Relaxed point defects in Ba4In6O13 (Iba2)

Each is one defect in a periodic cell, named by the atoms that it adds and removes. Nearby atoms may have rearranged, and its site needn't be the most stable one. Unless it was free, the lattice is the bulk crystal's, which may come from another functional.

One interstitial He atom (Ba16HeIn24O52), relaxed in r2SCAN with the lattice free:
93
Lattice="-0.0096 -0.0022 -11.6567 -11.8956 0.0077 -0.0098 17.8438 10.4947 8.7592" pbc="T T T"
O -0.011 0.024 -9.981
O -6.912 0.981 -9.53
O -2.621 0.691 -9.348
O -4.542 3.034 -8.877
In -4.702 0.987 -8.764
O 1.579 2.789 -8.785
Ba 4.464 3.446 -8.775
Ba -1.574 3.269 -8.725
In -10.351 0.802 -8.403
O 0.03 5.045 -7.261
O -2.974 5.196 -7.31
O 0.013 0.083 -7.049
O -5.025 0.953 -6.621
O -9.275 0.751 -6.463
O 4.554 3.049 -5.965
In -7.206 1.006 -5.854
O -1.596 2.795 -5.854
Ba -4.481 3.439 -5.854
Ba 1.552 3.278 -5.795
In -1.482 5.193 -5.842
In 4.467 5.285 -5.849
In -1.535 0.798 -5.466
O 2.967 5.198 -4.388
O 8.908 5.32 -4.386
O 5.91 5.437 -4.359
O -0.045 5.043 -4.345
O -0.005 0.03 -4.151
O -6.872 0.966 -3.717
O -2.624 0.757 -3.542
O -4.565 3.061 -3.061
O 1.318 7.472 -3.106
Ba 4.452 7.209 -2.967
In 13.086 9.511 -2.964
In -4.699 1.014 -2.936
O 1.581 2.783 -2.924
Ba -1.559 3.285 -2.889
Ba 4.461 3.439 -2.922
In 1.469 5.238 -2.927
In 7.42 5.295 -2.926
Ba 10.405 7.066 -2.928
O 7.472 7.733 -2.944
In -10.387 0.788 -2.56
In 7.446 9.731 -2.549
O -2.971 5.184 -1.486
O 2.982 5.416 -1.484
O 0.039 5.067 -1.425
O 5.974 5.439 -1.445
He 2.986 8.67 -1.407
O -0.022 0.001 -1.238
O -5.078 0.982 -0.805
O 12.736 9.549 -0.81
O -9.316 0.756 -0.616
O 8.537 9.759 -0.611
O 4.504 3.07 -0.146
O 10.493 7.444 -0.119
In -7.246 1.026 -0.011
O -1.589 2.774 -0.016
Ba 1.563 3.291 0.017
Ba -4.501 3.45 -0.026
In -1.491 5.189 -0.013
In 4.469 5.356 -0.009
Ba 1.4 7.059 0.011
Ba 7.478 7.227 0.04
In 10.609 9.503 -0.005
O 4.594 7.73 0.131
In -1.546 0.77 0.355
In 16.375 9.739 0.414
O 2.953 5.22 1.428
O 8.908 5.308 1.447
O -0.047 5.066 1.481
O 5.915 5.38 1.486
O 10.974 9.543 2.132
O 15.246 9.763 2.33
O 1.379 7.458 2.785
In 1.473 5.191 2.904
In 7.424 5.285 2.908
Ba 10.416 7.062 2.901
Ba 4.41 7.228 2.94
O 7.496 7.751 2.895
In 13.162 9.5 2.924
In 7.468 9.752 3.278
O 2.981 5.309 4.352
O 5.992 5.451 4.396
O 12.812 9.548 5.061
O 8.546 9.778 5.22
O 10.499 7.454 5.696
Ba 1.469 7.069 5.795
Ba 7.512 7.226 5.841
O 4.392 7.741 5.821
In 10.621 9.507 5.82
In 16.299 9.739 6.19
O 10.928 9.562 7.96
O 15.188 9.796 8.097

N in place of one O atom (Ba16In24NO51, charge -1), relaxed in r2SCAN:
92
Lattice="0 0 -11.643 -11.8801 0 0 -5.94 10.5047 -2.9108" pbc="T T T"
In -16.299 9.736 -14.217
O -8.91 5.321 -13.109
O -5.901 5.471 -13.06
O -10.979 9.556 -12.456
O -15.215 9.763 -12.276
O -7.345 3.064 -11.756
O -13.28 7.454 -11.771
O -13.445 2.773 -11.67
Ba -4.479 3.447 -11.653
Ba -10.42 7.091 -11.656
O -7.511 7.74 -11.674
In -7.201 1.006 -11.644
Ba -10.328 3.271 -11.619
In -13.355 5.203 -11.649
In -7.417 5.323 -11.648
Ba -4.382 7.245 -11.616
In -13.14 9.508 -11.646
In -1.531 0.767 -11.304
In -7.476 9.742 -11.287
O -11.928 5.044 -10.157
O -8.919 5.196 -10.204
O -14.855 5.319 -10.198
O -5.987 5.472 -10.151
O -0.006 -0.001 -9.981
O -17.809 10.491 -9.983
O -6.881 0.963 -9.5
O -12.827 9.549 -9.519
O -2.614 0.739 -9.36
O -8.543 9.779 -9.347
O -4.553 3.054 -8.872
O -10.485 7.448 -8.911
O -10.32 2.769 -8.771
O -16.233 7.725 -8.775
In -4.693 0.994 -8.747
Ba -13.438 3.265 -8.711
Ba -7.408 3.444 -8.746
In -10.411 5.211 -8.746
In -4.467 5.316 -8.739
Ba -13.338 7.076 -8.73
Ba -7.507 7.252 -8.697
In -10.619 9.519 -8.625
In -10.353 0.768 -8.392
In -16.259 9.725 -8.384
O -11.844 5.045 -7.254
O -2.97 5.169 -7.291
O -8.9 5.31 -7.297
O -5.896 5.457 -7.244
O -17.79 10.475 -7.078
O -5.036 0.947 -6.631
O -9.275 0.747 -6.455
N -10.928 9.549 -6.499
O -15.189 9.735 -6.436
O -7.333 3.064 -5.976
O -13.426 2.77 -5.883
O -13.34 7.41 -5.901
In -13.063 9.492 -5.855
In -7.196 1.001 -5.82
Ba -10.319 3.268 -5.803
Ba -4.479 3.417 -5.832
In -13.359 5.18 -5.828
In -7.41 5.313 -5.829
Ba -10.426 7.044 -5.83
Ba -4.374 7.24 -5.79
O -7.474 7.727 -5.84
In -1.501 0.773 -5.464
In -7.497 9.735 -5.485
O -8.911 5.19 -4.375
O -2.983 5.272 -4.372
O -11.918 5.032 -4.336
O -5.981 5.445 -4.33
O -5.941 10.494 -4.163
O -6.982 1.015 -3.697
O -12.829 9.554 -3.668
O -2.52 0.817 -3.513
O -8.55 9.76 -3.527
O -4.559 3.052 -2.996
O -10.495 7.447 -3.042
In -10.644 9.505 -2.962
In -4.682 1 -2.915
O -10.336 2.763 -2.936
Ba -13.429 3.272 -2.876
Ba -7.408 3.446 -2.916
In -10.409 5.19 -2.916
In -4.47 5.306 -2.912
Ba -13.354 7.068 -2.938
Ba -7.499 7.242 -2.891
O -4.378 7.731 -2.942
In -10.332 0.752 -2.573
O -2.968 5.208 -1.462
O -11.839 5.061 -1.42
O -5.034 0.982 -0.726
O -9.283 0.755 -0.613

N in place of one O atom (Ba16In24NO51, charge +1), loosely relaxed in r2SCAN:
92
Lattice="0 0 -11.643 -11.8801 0 0 -5.94 10.5047 -2.9108" pbc="T T T"
In -16.289 9.722 -14.231
O -5.905 5.483 -13.065
O -5.958 10.481 -12.916
O -10.978 9.548 -12.407
O -15.218 9.781 -12.314
O -7.348 3.073 -11.756
O -13.285 7.439 -11.805
O -13.435 2.784 -11.689
O -7.558 7.732 -11.69
In -13.149 9.483 -11.707
In -7.214 1.031 -11.587
Ba -10.316 3.275 -11.61
Ba -4.487 3.502 -11.63
In -13.352 5.196 -11.642
In -7.422 5.346 -11.65
Ba -10.424 7.067 -11.641
Ba -4.373 7.259 -11.608
In -1.536 0.78 -11.317
In -7.502 9.732 -11.313
O -8.931 5.239 -10.195
O -14.851 5.334 -10.186
O -5.988 5.488 -10.15
O -11.916 5.106 -10.147
O -5.954 10.466 -9.995
O -12.824 9.524 -9.6
O -6.885 0.972 -9.477
O -2.626 0.73 -9.405
O -8.589 9.814 -9.364
O -4.551 3.079 -8.889
In -4.695 1.03 -8.815
O -10.349 2.777 -8.784
Ba -7.409 3.487 -8.759
In -10.684 9.59 -8.774
Ba -13.447 3.273 -8.718
In -10.416 5.203 -8.726
In -4.468 5.321 -8.728
Ba -13.353 7.083 -8.718
Ba -7.517 7.259 -8.705
O -10.488 7.536 -8.708
O -16.238 7.719 -8.723
In -10.393 0.77 -8.428
In -16.275 9.721 -8.41
O -2.977 5.178 -7.27
O -8.919 5.32 -7.283
O -11.845 5.089 -7.234
O -5.913 5.417 -7.238
O -17.78 10.488 -7.081
O -5.092 0.995 -6.728
N -11.492 10.14 -6.713
O -9.305 0.727 -6.503
O -15.18 9.809 -6.436
In -7.227 0.998 -6.059
O -13.424 2.768 -5.852
O -7.391 3.029 -5.893
O -13.3 7.392 -5.872
O -7.496 7.703 -5.869
Ba -10.323 3.274 -5.808
Ba -4.489 3.404 -5.806
In -13.363 5.141 -5.815
In -7.423 5.307 -5.826
Ba -10.441 7.085 -5.833
Ba -4.387 7.183 -5.796
In -13.284 9.416 -5.649
In -1.488 0.765 -5.498
In -7.366 9.686 -5.485
O -8.923 5.222 -4.391
O -2.981 5.234 -4.359
O -11.907 5.055 -4.335
O -5.991 5.385 -4.318
O -6.658 0.718 -3.972
O -12.803 9.565 -3.608
O -8.595 9.827 -3.64
O -2.522 0.689 -3.522
O -10.287 2.78 -2.97
O -10.478 7.452 -3.033
O -4.367 7.723 -2.994
O -4.566 3.025 -2.938
Ba -13.4 3.29 -2.873
Ba -7.385 3.374 -2.939
In -10.394 5.183 -2.918
In -4.466 5.319 -2.902
Ba -13.348 7.021 -2.912
Ba -7.502 7.23 -2.889
In -10.616 9.485 -2.858
In -10.372 0.793 -2.571
In -4.4 1.018 -2.638
O -2.96 5.206 -1.46
O -8.886 5.286 -1.488
O -11.826 5.048 -1.417
O -11.864 0.004 -1.241
O -9.245 0.723 -0.669
O -5.01 0.976 -0.601

N in place of one O atom (Ba16In24NO51, charge +3), loosely relaxed in r2SCAN:
92
Lattice="0 0 -11.643 -11.8801 0 0 -5.94 10.5047 -2.9108" pbc="T T T"
In -16.274 9.71 -14.226
O -14.813 5.235 -13.071
O -8.881 5.349 -13.099
O -5.897 5.46 -13.058
O -11.804 5.16 -13.049
O -5.963 10.407 -12.883
O -10.943 9.597 -12.421
O -15.149 9.66 -12.321
Ba -10.281 3.324 -11.778
O -13.423 2.777 -11.722
O -7.386 3.118 -11.693
Ba -4.426 3.463 -11.654
Ba -10.377 7.16 -11.684
O -13.186 7.454 -11.657
O -7.542 7.723 -11.688
In -7.218 1.042 -11.632
In -13.303 5.195 -11.618
In -7.395 5.386 -11.609
Ba -4.307 7.201 -11.639
In -13.094 9.518 -11.634
In -1.497 0.78 -11.331
In -7.563 9.732 -11.349
O -5.903 5.495 -10.161
O -11.874 4.854 -10.118
O -14.784 5.312 -10.148
O -8.761 5.38 -9.917
O -6 10.252 -9.928
O -6.854 0.98 -9.499
O -12.829 9.632 -9.495
O -2.62 0.775 -9.411
O -8.651 9.848 -9.42
N -10.183 2.453 -9.082
O -4.484 3.104 -8.826
Ba -7.194 3.47 -8.801
In -10.46 5.482 -8.799
Ba -7.265 7.46 -8.78
O -10.551 7.563 -8.813
In -4.669 1.038 -8.723
Ba -13.526 3.26 -8.693
In -4.423 5.369 -8.71
Ba -13.4 7.17 -8.742
O -16.213 7.709 -8.697
In -10.68 9.629 -8.714
In -10.423 0.41 -8.313
In -16.278 9.709 -8.288
O -9.96 3.242 -8.134
O -14.797 5.214 -7.256
O -6.02 5.499 -7.294
O -11.542 5.068 -7.111
O -5.096 1.064 -6.611
O -10.997 9.622 -6.589
O -9.349 0.719 -6.442
O -15.212 9.78 -6.4
O -7.48 3.166 -6.037
O -13.245 7.491 -5.959
O -13.359 2.772 -5.887
O -7.618 7.697 -5.95
In -7.257 1.096 -5.85
Ba -4.42 3.465 -5.788
In -13.288 5.255 -5.819
In -7.351 5.38 -5.757
In -13.14 9.573 -5.82
Ba -10.447 7.212 -5.729
Ba -4.299 7.255 -5.738
In -1.56 0.772 -5.48
Ba -10.454 3.118 -5.488
In -7.499 9.722 -5.498
O -8.974 5.24 -4.524
O -14.811 5.327 -4.367
O -11.92 5.113 -4.28
O -5.938 5.476 -4.306
O -5.944 10.422 -4.152
O -0.021 0.004 -4.143
O -6.891 1.032 -3.726
O -12.793 9.587 -3.691
O -2.63 0.739 -3.57
O -8.571 9.806 -3.583
O -4.526 3.097 -3.024
O -10.459 7.52 -3.004
In -4.686 1.054 -2.907
O -10.338 2.779 -2.863
Ba -13.445 3.292 -2.853
Ba -7.372 3.485 -2.875
In -10.381 5.321 -2.91
In -4.424 5.342 -2.888
Ba -13.346 7.11 -2.872
O -4.374 7.709 -2.947
In -10.622 9.584 -2.916
Ba -7.417 7.323 -2.834
In -10.375 0.766 -2.516
O -5.063 1.024 -0.781
O -9.281 0.749 -0.608

N in place of one O atom (Ba16In24NO51, charge +2, atomic moments summing to 0.7 μB), loosely relaxed in r2SCAN:
92
Lattice="0 0 -11.643 -11.8801 0 0 -5.94 10.5047 -2.9108" pbc="T T T"
In -16.316 9.749 -14.264
O -5.914 5.467 -13.081
O -11.758 5.078 -12.879
O -5.967 10.466 -12.898
O -11.012 9.593 -12.461
O -15.205 9.689 -12.326
O -7.354 3.07 -11.765
Ba -10.15 3.205 -11.846
Ba -10.339 7.174 -11.753
In -7.184 1.007 -11.65
O -13.483 2.862 -11.664
Ba -4.5 3.453 -11.68
In -13.413 5.187 -11.701
Ba -4.418 7.243 -11.654
O -13.219 7.406 -11.689
O -7.525 7.713 -11.668
In -13.143 9.491 -11.662
In -7.423 5.345 -11.648
In -1.517 0.846 -11.291
In -7.53 9.722 -11.325
O -9.027 5.183 -10.247
O -5.95 5.47 -10.181
O -14.64 5.266 -10.079
O -5.994 10.382 -9.968
O -6.913 0.98 -9.503
O -12.838 9.609 -9.539
O -2.663 0.727 -9.383
O -11.111 3.309 -9.417
O -8.615 9.765 -9.373
O -10.693 7.472 -9.052
O -4.561 3.086 -8.881
In -4.746 1.03 -8.754
O -4.41 7.717 -8.788
In -10.679 9.543 -8.78
Ba -7.387 3.491 -8.731
In -4.462 5.332 -8.742
In -10.364 5.409 -8.701
Ba -13.464 7.216 -8.66
Ba -7.371 7.33 -8.688
N -10.245 2.739 -8.556
Ba -13.65 3.193 -8.58
In -10.394 0.603 -8.372
In -16.321 9.722 -8.384
O -11.937 5.125 -7.416
O -8.903 5.485 -7.287
O -5.939 5.458 -7.277
O -3.037 5.24 -7.225
O -5.959 10.502 -7.074
O -10.976 9.561 -6.654
O -5.057 1.005 -6.628
O -15.208 9.757 -6.488
O -9.326 0.733 -6.447
O -7.409 3.089 -5.959
O -13.265 7.481 -5.901
In -7.248 1.038 -5.844
O -13.416 2.776 -5.843
Ba -4.525 3.465 -5.798
In -13.351 5.246 -5.837
In -7.429 5.361 -5.831
Ba -10.413 7.145 -5.761
Ba -4.417 7.252 -5.775
O -7.458 7.769 -5.826
In -13.151 9.544 -5.817
Ba -10.329 3.29 -5.747
In -1.56 0.759 -5.486
In -7.463 9.773 -5.46
O -8.936 5.239 -4.392
O -14.827 5.315 -4.352
O -5.978 5.439 -4.357
O -11.922 5.1 -4.325
O -6.867 0.98 -3.707
O -12.759 9.562 -3.7
O -2.621 0.752 -3.551
O -8.541 9.822 -3.533
In -4.692 1.017 -2.95
O -10.336 2.79 -2.973
O -4.528 3.072 -3.032
Ba -7.381 3.469 -2.961
O -10.486 7.483 -3.005
O -4.423 7.741 -2.976
Ba -13.467 3.271 -2.924
In -10.415 5.242 -2.912
In -4.477 5.331 -2.933
Ba -13.37 7.116 -2.929
Ba -7.462 7.271 -2.908
In -10.606 9.553 -2.935
In -10.361 0.771 -2.629
O -8.877 5.313 -1.511
O -3.008 5.257 -1.461
O -11.883 0.098 -1.247
O -5.029 0.993 -0.81
O -9.225 0.687 -0.714

N in place of one O atom (Ba40In60NO129, atomic moments summing to 0.7 μB), relaxed in r2SCAN:
230
Lattice="-5.94 10.5047 -8.7323 5.94 10.5047 8.7323 11.8801 0 -11.643" pbc="T T T"
O 5.94 10.499 -18.709
O 7.497 13.281 -17.494
In 4.414 9.726 -17.117
In 7.464 11.278 -17.122
O 5.94 10.503 -15.8
O 3.333 9.765 -15.176
O 8.549 11.239 -15.186
In 7.417 5.316 -14.555
O 7.499 7.727 -14.591
O 4.393 13.278 -14.591
Ba 7.498 13.769 -14.532
In 7.466 9.729 -14.215
In 4.417 11.277 -14.208
O 8.919 5.207 -13.107
O 5.978 5.452 -13.066
O 5.908 15.555 -13.069
O 8.892 15.713 -13.118
O 5.941 10.5 -12.89
O 0.925 9.547 -12.407
O 10.954 11.462 -12.43
O 8.549 9.77 -12.281
O 3.332 11.238 -12.27
O 10.482 7.453 -11.771
O 10.328 2.777 -11.673
O 4.38 7.727 -11.676
In 10.621 9.503 -11.666
O 7.507 13.276 -11.677
Ba 10.416 13.946 -11.66
Ba 7.406 3.457 -11.643
In 10.409 5.196 -11.648
In 4.467 5.314 -11.646
Ba 7.501 7.243 -11.616
In -1.254 9.502 -11.638
In 1.263 11.502 -11.635
Ba 4.384 13.764 -11.612
In 7.413 15.691 -11.645
Ba 10.318 17.743 -11.613
In 4.414 9.728 -11.299
In 7.466 11.275 -11.301
O 11.84 5.058 -10.154
O 8.909 5.314 -10.195
O 5.904 5.452 -10.154
O 5.981 15.556 -10.152
O 2.978 15.699 -10.194
O 8.918 15.808 -10.2
O 11.918 15.948 -10.153
O 5.939 10.503 -9.98
O 12.78 11.468 -9.56
O -0.92 9.547 -9.498
O 10.953 9.544 -9.54
O 0.922 11.454 -9.496
O 9.273 0.733 -9.354
O 3.331 9.768 -9.359
O -3.326 11.238 -9.36
O 8.547 11.235 -9.363
O 13.293 7.456 -8.868
O 7.335 3.052 -8.839
O 1.393 7.451 -8.843
O 7.509 7.731 -8.76
In 13.136 9.52 -8.759
In 10.626 11.494 -8.766
O 4.384 13.278 -8.763
O 10.484 13.547 -8.847
O -1.394 13.554 -8.844
O 10.318 18.228 -8.76
Ba 10.325 3.27 -8.706
Ba 4.477 3.445 -8.736
In 13.354 5.198 -8.741
In 7.417 5.317 -8.734
Ba 10.419 7.073 -8.731
Ba 4.385 7.238 -8.704
In 1.261 9.501 -8.725
In -1.259 11.504 -8.729
Ba 7.501 13.763 -8.705
Ba 1.464 13.942 -8.741
Ba 13.346 13.93 -8.741
In 4.467 15.691 -8.733
In 10.406 15.81 -8.735
Ba 7.404 17.562 -8.738
Ba 13.436 17.733 -8.706
In -4.411 9.73 -8.387
In 7.466 9.731 -8.386
In 4.415 11.277 -8.387
O 8.917 5.187 -7.288
O 2.977 5.304 -7.287
O 8.906 15.692 -7.286
O 2.964 15.805 -7.285
O 11.924 5.077 -7.238
O 5.981 5.448 -7.243
O 5.904 15.553 -7.242
O 11.841 15.934 -7.241
O 5.941 10.505 -7.067
O 6.863 0.947 -6.585
O 0.919 9.55 -6.587
N 12.687 9.636 -6.613
O 10.982 11.426 -6.633
O -0.92 11.458 -6.589
O -3.332 9.768 -6.449
O 8.546 9.773 -6.436
O 3.331 11.238 -6.448
O 15.269 11.264 -6.419
O 4.545 3.05 -5.932
O 10.433 7.423 -5.888
O -1.401 7.451 -5.938
O 4.385 7.728 -5.858
O 7.506 13.276 -5.852
O 1.394 13.557 -5.932
O 13.27 13.557 -5.901
O 7.338 17.951 -5.933
In 4.684 0.999 -5.817
Ba 1.559 3.264 -5.797
Ba 7.402 3.433 -5.831
In 10.401 5.178 -5.821
In 4.467 5.314 -5.825
Ba 1.462 7.061 -5.835
Ba 13.327 7.061 -5.831
Ba 7.501 7.23 -5.79
In -1.263 9.502 -5.822
In 10.586 9.48 -5.771
In 1.259 11.506 -5.819
Ba 4.38 13.77 -5.792
Ba -1.466 13.945 -5.833
Ba 10.42 13.923 -5.832
In 7.417 15.687 -5.824
In 1.473 15.82 -5.826
Ba 4.478 17.563 -5.828
Ba 10.324 17.735 -5.794
In 7.203 20.003 -5.813
In 13.204 11.519 -5.746
In 4.414 9.727 -5.477
In 7.455 11.278 -5.47
O 2.963 5.199 -4.38
O -2.978 5.296 -4.377
O 8.9 5.278 -4.368
O 2.976 15.703 -4.375
O 8.922 15.799 -4.38
O -0.036 5.058 -4.337
O 5.901 5.445 -4.331
O 5.98 15.554 -4.332
O 0.038 15.962 -4.333
O 5.938 10.5 -4.154
O 5.027 0.951 -3.678
O -0.923 9.551 -3.685
O 0.919 11.46 -3.682
O 10.949 9.555 -3.637
O 12.802 11.47 -3.611
O 3.331 9.771 -3.541
O 15.207 9.777 -3.541
O 8.552 11.239 -3.537
O 2.622 20.272 -3.538
O 7.333 3.046 -3.014
O 1.394 7.452 -3.031
O 13.275 7.454 -3.033
O -1.398 13.561 -3.031
O 10.482 13.556 -3.02
O 4.55 17.956 -3.025
O 1.564 2.774 -2.943
Ba -1.542 3.278 -2.879
Ba 4.475 3.437 -2.92
In 1.477 5.192 -2.917
In 7.412 5.306 -2.911
Ba -1.465 7.064 -2.925
Ba 10.411 7.055 -2.915
Ba 4.384 7.239 -2.883
O 7.503 7.725 -2.939
In 1.26 9.502 -2.921
In 13.137 9.502 -2.886
In -1.262 11.509 -2.92
In 10.617 11.508 -2.874
O 4.378 13.279 -2.943
Ba 7.499 13.771 -2.881
Ba 1.462 13.948 -2.926
In 4.466 15.693 -2.914
In -1.477 15.825 -2.918
Ba 7.405 17.565 -2.923
Ba 1.563 17.744 -2.886
In 1.536 0.771 -2.569
In 7.47 9.727 -2.565
In 4.416 11.278 -2.565
In 16.295 11.28 -2.562
O 2.979 5.306 -1.468
O 8.903 15.707 -1.467
O 2.96 15.814 -1.468
O 0.045 5.056 -1.422
O 5.98 5.449 -1.419
O 5.901 15.558 -1.422
O -0.046 15.961 -1.423
O 5.944 10.505 -1.246
O 0.918 9.552 -0.79
O 12.8 9.546 -0.75
O 10.957 11.458 -0.739
O 8.552 9.768 -0.626
O 3.332 11.239 -0.633
O 10.487 7.449 -0.106
O 1.393 13.563 -0.133
Ba 1.56 3.267 0.027
In 4.466 5.314 -0.005
Ba 1.465 7.068 -0.015
Ba 7.498 7.237 0.028
O 4.382 7.732 -0.03
In 10.619 9.498 0.014
In 1.257 11.511 -0.031
In 13.142 11.506 0.009
O 7.503 13.28 -0.033
Ba 4.38 13.769 0.026
In 7.414 15.694 -0.004
In 1.471 15.819 -0.006
Ba 4.474 17.566 -0.009
O 1.558 18.232 -0.03
In 4.419 9.735 0.347
In 7.471 11.279 0.343
O 2.965 5.194 1.442
O 2.972 15.695 1.446
O 5.9 5.448 1.49
O 5.978 15.557 1.487
O 5.949 10.505 1.666
O 10.96 9.545 2.154
O 3.336 9.785 2.281
O 8.557 11.239 2.28
Ba 4.378 7.244 2.932
O 7.511 7.725 2.878
O 4.385 13.277 2.876
In 4.465 15.69 2.905
In 7.482 9.726 3.251
In 4.432 11.277 3.265
O 2.971 5.313 4.357
O 5.962 10.488 4.574
O 4.359 7.735 5.787
In 4.441 9.731 6.176
O 5.952 10.506 7.494

One O vacancy (Ba16In24O51), relaxed in r2SCAN:
91
Lattice="0 0 -11.643 -11.8801 0 0 17.8201 10.5047 8.7323" pbc="T T T"
O -6.862 0.97 -9.511
O -2.612 0.72 -9.335
O -4.541 3.062 -8.857
In -4.68 0.998 -8.741
Ba -1.647 3.265 -8.711
Ba 4.562 3.466 -8.725
In 1.552 0.947 -8.405
O 0.086 4.954 -7.254
O -2.947 5.205 -7.287
O -5.036 0.993 -6.606
O -9.263 0.772 -6.377
O 4.56 3.085 -5.924
In -7.208 1.024 -5.803
O -1.558 2.774 -5.849
Ba -4.465 3.454 -5.811
In -1.445 5.18 -5.838
In 4.473 5.344 -5.818
Ba 1.579 3.279 -5.69
In -1.497 0.766 -5.511
O 2.966 5.219 -4.374
O 8.926 5.297 -4.381
O -0.023 5.061 -4.332
O 5.904 5.493 -4.317
O -6.846 0.972 -3.67
O 10.96 9.549 -3.694
O -2.614 0.751 -3.572
O -4.544 3.073 -3.019
O 1.39 7.466 -3.018
O 7.603 7.704 -2.971
In -4.672 1.014 -2.905
O 1.58 2.759 -2.924
Ba -1.568 3.269 -2.884
Ba 4.499 3.472 -2.916
In 1.48 5.243 -2.911
In 7.428 5.348 -2.907
Ba 10.408 7.067 -2.918
In 13.114 9.523 -2.925
Ba 4.419 7.296 -2.846
In -10.349 0.745 -2.567
In 7.474 9.702 -2.529
O -2.947 5.188 -1.457
O 2.978 5.32 -1.465
O 0.042 5.058 -1.422
O 5.983 5.498 -1.405
O 5.712 10.024 -1.4
O -5.048 0.98 -0.775
O 12.774 9.552 -0.79
O -9.284 0.717 -0.612
O 8.511 9.744 -0.585
O 4.55 3.065 -0.144
Ba 1.567 3.282 -0.074
O 10.503 7.448 -0.079
In -7.217 1.011 -0.003
O -1.564 2.721 -0.02
Ba -4.479 3.453 -0.024
In -1.458 5.191 0.01
In 4.451 5.333 0.017
Ba 1.466 7.097 -0.038
Ba 7.507 7.253 0.037
In 10.581 9.519 0.004
O 4.235 7.647 0.092
In -1.54 0.709 0.34
In 16.299 9.679 0.343
O 8.91 5.314 1.446
O -0.022 4.95 1.509
O 2.925 5.05 1.462
O 5.888 5.453 1.512
O 5.96 10.423 1.652
O 10.966 9.567 2.141
O 15.193 9.771 2.289
O 1.37 7.499 2.764
In 7.424 5.341 2.912
In 1.466 5.377 2.903
Ba 10.381 7.097 2.894
O 7.535 7.714 2.891
In 13.136 9.555 2.913
Ba 4.426 7.268 2.955
In 7.469 9.731 3.226
O 2.984 5.298 4.339
O 5.995 5.46 4.411
O 5.944 10.489 4.559
O 12.803 9.557 5.045
O 8.564 9.747 5.192
O 10.537 7.443 5.674
Ba 1.486 7.092 5.845
O 4.352 7.735 5.769
In 10.629 9.506 5.813
Ba 7.528 7.239 5.862
In 16.289 9.744 6.135
O 5.938 10.488 7.451
O 15.15 9.776 8.029
